Relaxed structures from a DFT study of Ta on Sc's site at the antiphase boundary on (111) in Al3Sc (Pm-3m); with a shift of 1/2[1-10]

They can include metastable forms, forms that only their symmetry keeps from distorting, and reference structures, such as a clean host or a free molecule. Many lattices were held, and may come from another functional. Learned potentials proposed many of the starting structures, and made any amorphous part.

A periodic cell with the fault and a point defect at one site (90 Al, 29 Sc and 1 Ta atoms), relaxed in r2SCAN:
120
Lattice="8.668 -5.0045 0 0 10.0089 0 -1.3233 -0.764 23.8089" pbc="T T T"
Sc 5.718 -3.371 1.205
Al 1.384 -0.869 1.209
Al 4.273 -0.87 1.209
Al 7.162 -0.87 1.209
Al -0.061 1.633 1.209
Sc 2.829 1.633 1.205
Al 5.718 1.632 1.209
Al 1.383 4.135 1.209
Al 4.273 4.136 1.209
Al 7.163 4.135 1.208
Sc -0.061 6.638 1.205
Al 2.828 6.637 1.209
Al 7.158 -4.205 3.58
Sc 2.825 -1.704 3.563
Al 5.716 -1.708 3.579
Al 1.385 0.8 3.576
Al 4.27 0.799 3.578
Al 7.163 0.799 3.576
Sc -0.063 3.299 3.563
Al 2.827 3.298 3.578
Sc 5.716 3.3 3.561
Al 1.379 5.804 3.579
Al 4.273 5.804 3.576
Al -0.063 8.302 3.58
Al 4.273 -2.533 5.935
Al 7.17 -2.531 5.938
Al 2.827 -0.038 5.938
Al 1.381 2.467 5.938
Al 4.284 2.474 5.939
Al 7.158 2.469 5.937
Al -0.058 4.967 5.935
Al 5.718 4.965 5.937
Al 1.393 7.474 5.938
Sc -0.068 -0.039 5.961
Sc 5.717 -0.028 5.96
Sc 2.834 4.965 5.96
Sc 5.724 -3.367 8.306
Al 1.378 -0.862 8.312
Al 4.297 -0.858 8.313
Al 7.152 -0.861 8.312
Al -0.058 1.625 8.312
Sc 2.836 1.637 8.316
Al 5.723 1.639 8.313
Al 1.405 4.15 8.313
Al 4.281 4.137 8.313
Al 7.171 4.14 8.322
Sc -0.054 6.64 8.306
Al 2.83 6.624 8.312
Ta 5.748 3.319 10.503
Sc 2.854 -1.698 10.577
Sc -0.043 3.32 10.577
Al 1.4 0.809 10.721
Al 7.153 0.85 10.735
Al 4.312 5.769 10.735
Al 7.179 -4.228 10.772
Al 5.742 -1.694 10.773
Al 4.33 0.84 10.772
Al 2.892 3.33 10.772
Al 1.404 5.82 10.773
Al -0.072 8.331 10.772
Al 7.239 2.545 13.028
Al 5.824 4.997 13.028
Al 4.37 -2.503 13.069
Al 0.07 0.04 13.134
Al 2.945 0.028 13.074
Al 5.822 -0.002 13.144
Al 1.497 2.536 13.074
Al 0.018 5.036 13.069
Al 2.91 5.043 13.144
Sc 4.393 2.536 13.228
Sc 7.267 -2.497 13.27
Sc 1.471 7.542 13.27
Al 1.503 -0.797 15.548
Sc 4.388 -0.814 15.544
Al 7.278 -0.8 15.548
Al 0.062 1.7 15.548
Al 2.943 1.699 15.532
Al 5.838 1.694 15.532
Sc 1.489 4.207 15.544
Al 4.386 4.208 15.532
Sc 7.276 4.201 15.526
Al 2.946 6.703 15.548
Al 5.826 -3.315 15.554
Al 0.042 6.703 15.554
Al 7.284 -4.136 17.918
Al 2.941 -1.64 17.919
Al 5.84 -1.638 17.919
Sc 1.508 0.871 17.902
Al 4.394 0.87 17.915
Sc 7.28 0.87 17.903
Al 0.05 3.367 17.919
Al 2.95 3.37 17.915
Al 5.827 3.364 17.91
Al 1.501 5.877 17.919
Sc 4.394 5.87 17.903
Al 0.06 8.376 17.918
Al 4.397 -2.464 20.279
Sc 7.288 -2.466 20.294
Al 0.059 0.034 20.28
Al 2.955 0.034 20.279
Al 5.837 0.035 20.282
Al 1.507 2.542 20.279
Sc 4.396 2.538 20.292
Al 7.285 2.541 20.277
Al 0.064 5.04 20.279
Al 2.949 5.038 20.282
Al 5.843 5.039 20.277
Sc 1.508 7.544 20.294
Al 5.84 -3.301 22.649
Al 1.506 -0.799 22.648
Al 7.284 -0.798 22.648
Al 0.061 1.704 22.648
Al 2.95 1.703 22.649
Al 5.839 1.704 22.648
Al 4.395 4.205 22.648
Al 0.061 6.708 22.649
Al 2.951 6.708 22.648
Sc 4.395 -0.8 22.653
Sc 1.505 4.206 22.653
Sc 7.285 4.206 22.651

A periodic cell with the fault and a point defect at one site (90 Al, 29 Sc and 1 Ta atoms), relaxed in r2SCAN:
120
Lattice="8.668 -5.0045 0 0 10.0089 0 -1.3233 -0.764 23.8089" pbc="T T T"
Sc 5.72 -3.37 1.211
Al 1.386 -0.869 1.213
Al 4.273 -0.869 1.213
Al 7.165 -0.869 1.213
Al -0.059 1.635 1.213
Sc 2.83 1.634 1.212
Al 5.719 1.636 1.213
Al 1.384 4.135 1.213
Al 4.276 4.135 1.213
Al 7.163 4.135 1.214
Sc -0.059 6.639 1.211
Al 2.83 6.639 1.213
Al 7.157 -4.207 3.582
Sc 2.827 -1.696 3.576
Al 5.72 -1.708 3.582
Al 1.39 0.802 3.581
Al 4.267 0.801 3.583
Al 7.168 0.798 3.579
Sc -0.056 3.297 3.576
Al 2.827 3.295 3.583
Sc 5.709 3.296 3.578
Al 1.381 5.807 3.582
Al 4.275 5.809 3.579
Al -0.065 8.302 3.582
Al 4.266 -2.532 5.945
Al 7.178 -2.528 5.949
Sc -0.065 -0.037 5.947
Sc 5.725 -0.038 5.948
Al 7.157 2.472 5.947
Al -0.06 4.96 5.945
Sc 2.829 4.977 5.948
Al 5.719 4.962 5.947
Al 1.399 7.48 5.949
Al 2.831 -0.027 5.959
Al 1.392 2.466 5.959
Al 4.268 2.464 5.962
Sc 5.722 -3.37 8.31
Al 7.158 -0.867 8.306
Al 1.394 -0.837 8.303
Al 4.281 -0.828 8.307
Al -0.028 1.626 8.303
Ta 2.832 1.635 8.251
Al 5.69 1.62 8.306
Al 1.424 4.121 8.307
Al 4.248 4.118 8.306
Al 7.185 4.148 8.306
Sc -0.057 6.64 8.31
Al 2.829 6.633 8.306
Sc 2.849 -1.695 10.57
Sc -0.044 3.315 10.57
Sc 5.742 3.315 10.569
Al 1.419 0.819 10.654
Al 4.278 0.834 10.723
Al 7.162 0.803 10.712
Al 2.862 3.288 10.723
Al 4.277 5.801 10.712
Al 7.203 -4.19 10.764
Al 5.739 -1.68 10.756
Al 1.415 5.81 10.756
Al -0.027 8.333 10.764
Al 2.914 0.019 13.04
Al 1.474 2.514 13.04
Al 4.366 -2.483 13.068
Al 0.045 0.026 13.122
Al 5.83 0.03 13.13
Al 7.259 2.521 13.072
Al 0.033 5.023 13.068
Al 2.941 5.034 13.13
Al 5.813 5.026 13.072
Sc 7.253 -2.479 13.269
Sc 4.369 2.523 13.257
Sc 1.48 7.521 13.269
Al 1.498 -0.801 15.546
Sc 4.384 -0.799 15.532
Al 7.28 -0.795 15.545
Al 0.056 1.698 15.546
Al 2.931 1.692 15.54
Al 5.841 1.7 15.543
Sc 1.5 4.196 15.532
Al 4.392 4.208 15.543
Sc 7.276 4.201 15.541
Al 2.951 6.702 15.545
Al 5.82 -3.311 15.551
Al 0.042 6.696 15.551
Al 7.282 -4.132 17.919
Al 2.94 -1.639 17.916
Al 5.839 -1.634 17.919
Sc 1.505 0.869 17.904
Al 4.394 0.87 17.918
Sc 7.283 0.869 17.908
Al 0.051 3.366 17.916
Al 2.95 3.37 17.918
Al 5.829 3.365 17.915
Al 1.504 5.874 17.919
Sc 4.394 5.873 17.908
Al 0.062 8.372 17.919
Al 4.397 -2.461 20.28
Sc 7.287 -2.465 20.298
Al 0.061 0.035 20.285
Al 2.956 0.035 20.28
Al 5.838 0.034 20.284
Al 1.508 2.542 20.28
Sc 4.399 2.54 20.297
Al 7.288 2.543 20.281
Al 0.067 5.038 20.28
Al 2.949 5.039 20.284
Al 5.846 5.04 20.281
Sc 1.509 7.543 20.298
Al 5.842 -3.299 22.653
Al 1.508 -0.799 22.653
Sc 4.397 -0.797 22.655
Al 7.286 -0.799 22.653
Al 0.062 1.705 22.653
Al 2.953 1.705 22.653
Al 5.84 1.705 22.653
Sc 1.508 4.207 22.655
Al 4.397 4.205 22.653
Sc 7.285 4.206 22.655
Al 0.064 6.709 22.653
Al 2.951 6.709 22.653

A periodic cell with the fault and a point defect at one site (90 Al, 29 Sc and 1 Ta atoms), relaxed in r2SCAN:
120
Lattice="8.668 -5.0045 0 0 10.0089 0 -1.3233 -0.764 23.8089" pbc="T T T"
Sc 5.724 -3.374 1.219
Al 1.38 -0.866 1.221
Al 4.274 -0.871 1.216
Al 7.164 -0.868 1.215
Al -0.06 1.628 1.221
Sc 2.824 1.63 1.219
Al 5.717 1.634 1.216
Al 1.383 4.137 1.216
Al 4.273 4.134 1.216
Al 7.167 4.138 1.221
Sc -0.06 6.644 1.219
Al 2.831 6.638 1.215
Al 7.169 -4.212 3.607
Sc 2.831 -1.709 3.564
Al 5.715 -1.718 3.589
Al 1.371 0.792 3.604
Al 4.259 0.802 3.588
Al 7.171 0.804 3.585
Sc -0.064 3.306 3.564
Al 2.824 3.287 3.588
Sc 5.71 3.297 3.565
Al 1.37 5.809 3.589
Al 4.282 5.808 3.585
Al -0.063 8.315 3.607
Al 7.181 -2.555 5.933
Al 4.27 -2.537 5.931
Al 2.803 -0.039 5.928
Sc 5.716 -0.038 5.941
Al 1.368 2.447 5.928
Al 4.279 2.471 5.934
Al 7.172 2.486 5.928
Al -0.062 4.966 5.931
Sc 2.825 4.969 5.941
Al 5.739 4.968 5.928
Al 1.378 7.496 5.933
Ta -0.067 -0.039 5.951
Sc 5.712 -3.368 8.302
Al 1.374 -0.862 8.267
Al 4.283 -0.864 8.281
Al 7.162 -0.872 8.284
Al -0.059 1.621 8.267
Sc 2.833 1.635 8.299
Al 5.716 1.629 8.284
Al 1.393 4.141 8.281
Al 4.269 4.135 8.284
Al 7.186 4.149 8.265
Sc -0.06 6.631 8.302
Al 2.826 6.638 8.284
Sc 5.746 3.318 10.548
Sc 2.841 -1.685 10.554
Sc -0.039 3.303 10.554
Al 1.395 0.806 10.705
Al 7.175 0.802 10.719
Al 4.282 5.813 10.719
Al 7.19 -4.196 10.758
Al 5.738 -1.69 10.763
Al 4.297 0.815 10.765
Al 2.855 3.314 10.765
Al 1.406 5.814 10.763
Al -0.039 8.325 10.758
Al 4.368 -2.479 13.068
Al 0.053 0.031 13.115
Al 2.929 0.021 13.07
Al 5.827 0.028 13.125
Al 1.482 2.526 13.07
Al 7.259 2.523 13.065
Al 0.037 5.022 13.068
Al 2.938 5.032 13.125
Al 5.815 5.025 13.065
Sc 7.262 -2.48 13.266
Sc 4.376 2.526 13.267
Sc 1.483 7.529 13.266
Al 5.824 -3.311 15.548
Al 1.505 -0.795 15.546
Sc 4.391 -0.802 15.543
Al 7.284 -0.794 15.546
Al 0.064 1.701 15.546
Al 2.935 1.694 15.547
Al 5.845 1.7 15.545
Sc 1.501 4.204 15.543
Al 4.395 4.212 15.545
Sc 7.281 4.204 15.537
Al 0.045 6.699 15.548
Al 2.955 6.705 15.546
Al 7.285 -4.133 17.922
Al 2.941 -1.638 17.92
Al 5.843 -1.634 17.922
Sc 1.509 0.871 17.909
Al 4.396 0.872 17.922
Sc 7.287 0.87 17.908
Al 0.052 3.366 17.92
Al 2.954 3.371 17.922
Al 5.832 3.367 17.919
Al 1.507 5.877 17.922
Sc 4.397 5.875 17.908
Al 0.063 8.376 17.922
Al 4.398 -2.461 20.284
Sc 7.289 -2.464 20.3
Al 0.063 0.036 20.289
Al 2.956 0.036 20.285
Al 5.84 0.035 20.288
Al 1.51 2.542 20.285
Sc 4.399 2.54 20.301
Al 7.288 2.542 20.285
Al 0.067 5.04 20.284
Al 2.95 5.04 20.288
Al 5.846 5.041 20.285
Sc 1.51 7.545 20.3
Al 5.841 -3.301 22.656
Al 1.507 -0.797 22.656
Sc 4.396 -0.798 22.661
Al 7.286 -0.797 22.656
Al 0.063 1.703 22.656
Al 2.952 1.704 22.655
Al 5.842 1.704 22.656
Sc 1.507 4.207 22.661
Al 4.397 4.207 22.656
Sc 7.285 4.206 22.665
Al 0.061 6.709 22.656
Al 2.952 6.708 22.656

A periodic cell with the fault and a point defect at one site (90 Al, 29 Sc and 1 Ta atoms), relaxed in r2SCAN:
120
Lattice="8.668 -5.0045 0 0 10.0089 0 -1.3233 -0.764 23.8089" pbc="T T T"
Sc 5.717 -3.367 1.209
Al 1.374 -0.865 1.222
Al 4.279 -0.866 1.222
Al 7.153 -0.866 1.221
Al -0.062 1.622 1.222
Sc 2.822 1.629 1.208
Al 5.716 1.644 1.236
Al 1.39 4.139 1.222
Al 4.281 4.129 1.236
Al 7.151 4.129 1.236
Sc -0.058 6.634 1.209
Al 2.826 6.628 1.221
Ta 5.709 3.296 3.546
Al 7.142 -4.23 3.57
Sc 2.821 -1.708 3.557
Al 5.712 -1.712 3.572
Al 1.383 0.798 3.568
Al 4.276 0.818 3.571
Al 7.147 0.819 3.569
Sc -0.068 3.297 3.557
Al 2.847 3.294 3.571
Al 1.373 5.803 3.572
Al 4.283 5.78 3.569
Al -0.092 8.3 3.57
Al 4.275 -2.545 5.913
Al 7.159 -2.541 5.916
Sc -0.061 -0.035 5.934
Al 2.826 -0.03 5.914
Sc 5.711 -0.047 5.935
Al 1.387 2.462 5.914
Al 4.293 2.478 5.895
Al 7.142 2.475 5.893
Al 5.715 4.948 5.893
Al -0.066 4.974 5.913
Sc 2.815 4.97 5.935
Al 1.379 7.47 5.916
Sc 5.718 -3.377 8.288
Al 1.374 -0.866 8.292
Al 4.29 -0.861 8.288
Al 7.153 -0.868 8.291
Al -0.062 1.623 8.292
Sc 2.835 1.637 8.288
Al 5.716 1.635 8.283
Al 1.399 4.146 8.288
Al 4.274 4.133 8.283
Al 7.169 4.139 8.28
Sc -0.065 6.641 8.288
Al 2.825 6.629 8.291
Sc 2.85 -1.691 10.561
Sc -0.039 3.314 10.561
Sc 5.738 3.313 10.565
Al 1.396 0.806 10.718
Al 7.176 0.807 10.716
Al 4.287 5.811 10.716
Al 7.186 -4.191 10.766
Al 5.743 -1.69 10.767
Al 4.297 0.814 10.767
Al 2.853 3.314 10.767
Al 1.408 5.818 10.767
Al -0.036 8.318 10.766
Al 4.371 -2.48 13.072
Al 0.049 0.028 13.125
Al 2.928 0.019 13.072
Al 5.827 0.028 13.124
Al 1.481 2.526 13.072
Al 7.259 2.525 13.074
Al 0.037 5.025 13.072
Al 2.938 5.033 13.124
Al 5.816 5.024 13.074
Sc 7.263 -2.479 13.272
Sc 4.373 2.525 13.274
Sc 1.485 7.53 13.272
Sc 4.394 -0.8 15.545
Sc 1.504 4.205 15.545
Sc 7.284 4.205 15.547
Al 5.825 -3.309 15.553
Al 1.508 -0.792 15.55
Al 7.286 -0.792 15.55
Al 0.068 1.702 15.55
Al 2.936 1.695 15.555
Al 5.846 1.702 15.552
Al 4.397 4.212 15.552
Al 0.046 6.699 15.553
Al 2.957 6.706 15.55
Al 7.288 -4.132 17.928
Al 2.945 -1.637 17.924
Al 5.844 -1.631 17.927
Sc 1.512 0.873 17.914
Al 4.399 0.872 17.929
Sc 7.29 0.872 17.914
Al 0.055 3.369 17.924
Al 2.954 3.374 17.929
Al 5.835 3.369 17.926
Al 1.509 5.877 17.927
Sc 4.4 5.877 17.914
Al 0.066 8.378 17.928
Al 4.401 -2.459 20.288
Sc 7.291 -2.462 20.308
Al 0.065 0.037 20.291
Al 2.96 0.037 20.289
Al 5.84 0.036 20.292
Al 1.512 2.545 20.289
Sc 4.402 2.541 20.312
Al 7.289 2.546 20.288
Al 0.071 5.041 20.288
Al 2.952 5.04 20.292
Al 5.85 5.04 20.288
Sc 1.513 7.546 20.308
Al 5.841 -3.299 22.659
Al 1.506 -0.797 22.659
Sc 4.397 -0.791 22.669
Al 7.288 -0.798 22.659
Al 0.063 1.703 22.659
Al 2.956 1.707 22.664
Al 5.837 1.708 22.664
Sc 1.513 4.203 22.669
Al 4.398 4.201 22.664
Sc 7.281 4.204 22.668
Al 0.064 6.708 22.659
Al 2.953 6.71 22.659

A periodic cell with the fault and a point defect at one site (90 Al, 29 Sc and 1 Ta atoms), relaxed in r2SCAN:
120
Lattice="8.668 -5.0045 0 0 10.0089 0 -1.3233 -0.764 23.8089" pbc="T T T"
Sc 5.717 -3.371 1.202
Al 7.162 -0.87 1.205
Al 1.394 -0.848 1.205
Al 4.26 -0.848 1.205
Al -0.037 1.631 1.205
Ta 2.829 1.633 1.197
Al 5.693 1.633 1.205
Al 1.396 4.114 1.205
Al 4.261 4.114 1.205
Al 7.162 4.135 1.205
Sc -0.061 6.637 1.202
Al 2.828 6.637 1.205
Sc 2.823 -1.712 3.548
Al 1.395 0.805 3.533
Al 4.255 0.805 3.537
Sc -0.071 3.301 3.548
Al 2.825 3.283 3.537
Sc 5.718 3.301 3.548
Al 7.163 -4.211 3.555
Al 5.714 -1.701 3.556
Al 7.154 0.794 3.552
Al 1.384 5.799 3.556
Al 4.265 5.799 3.552
Al -0.065 8.309 3.555
Al 4.268 -2.538 5.918
Al 7.169 -2.532 5.921
Sc -0.059 -0.034 5.926
Al 2.826 -0.031 5.911
Sc 5.709 -0.034 5.926
Al 1.386 2.463 5.911
Al 4.276 2.469 5.916
Al 7.158 2.469 5.918
Al -0.065 4.965 5.918
Sc 2.825 4.961 5.926
Al 5.718 4.964 5.918
Al 1.392 7.475 5.921
Sc 5.719 -3.37 8.295
Al 1.376 -0.867 8.294
Al 4.29 -0.86 8.291
Al 7.156 -0.866 8.294
Al -0.062 1.626 8.294
Sc 2.83 1.634 8.29
Al 5.717 1.626 8.293
Al 1.4 4.145 8.291
Al 4.267 4.138 8.293
Al 7.178 4.144 8.292
Sc -0.059 6.638 8.295
Al 2.827 6.63 8.294
Sc 2.849 -1.693 10.569
Sc -0.041 3.314 10.569
Sc 5.739 3.313 10.571
Al 1.395 0.805 10.718
Al 7.175 0.806 10.718
Al 4.285 5.811 10.718
Al 7.186 -4.19 10.769
Al 5.742 -1.69 10.77
Al 4.296 0.814 10.768
Al 2.853 3.313 10.768
Al 1.407 5.818 10.77
Al -0.036 8.318 10.769
Al 4.369 -2.481 13.077
Al 0.048 0.028 13.128
Al 2.926 0.02 13.076
Al 5.827 0.027 13.127
Al 1.48 2.524 13.076
Al 7.259 2.524 13.077
Al 0.036 5.024 13.077
Al 2.937 5.033 13.127
Al 5.815 5.025 13.077
Sc 7.262 -2.48 13.277
Sc 4.373 2.525 13.277
Sc 1.483 7.529 13.277
Sc 4.394 -0.8 15.549
Sc 1.504 4.205 15.549
Sc 7.282 4.205 15.548
Al 5.824 -3.309 15.558
Al 1.507 -0.794 15.556
Al 7.286 -0.794 15.555
Al 0.066 1.702 15.556
Al 2.937 1.696 15.56
Al 5.845 1.702 15.555
Al 4.396 4.211 15.555
Al 0.046 6.698 15.558
Al 2.955 6.706 15.555
Al 7.286 -4.132 17.932
Al 2.942 -1.637 17.927
Al 5.844 -1.634 17.931
Sc 1.509 0.871 17.925
Al 4.397 0.873 17.931
Sc 7.287 0.871 17.921
Al 0.053 3.366 17.927
Al 2.955 3.371 17.931
Al 5.832 3.367 17.926
Al 1.507 5.878 17.931
Sc 4.398 5.876 17.921
Al 0.065 8.375 17.932
Al 4.402 -2.461 20.292
Sc 7.296 -2.468 20.315
Al 0.066 0.038 20.299
Al 2.954 0.039 20.296
Al 5.842 0.034 20.295
Al 1.51 2.539 20.296
Sc 4.394 2.537 20.315
Al 7.286 2.544 20.291
Al 0.07 5.042 20.292
Al 2.95 5.042 20.295
Al 5.846 5.038 20.291
Sc 1.511 7.553 20.315
Al 5.848 -3.297 22.664
Al 1.507 -0.786 22.682
Sc 4.402 -0.802 22.659
Al 7.285 -0.806 22.665
Al 0.073 1.698 22.682
Al 2.941 1.698 22.683
Al 5.833 1.709 22.665
Sc 1.507 4.213 22.659
Al 4.396 4.197 22.665
Sc 7.28 4.203 22.658
Al 0.069 6.712 22.664
Al 2.945 6.712 22.665
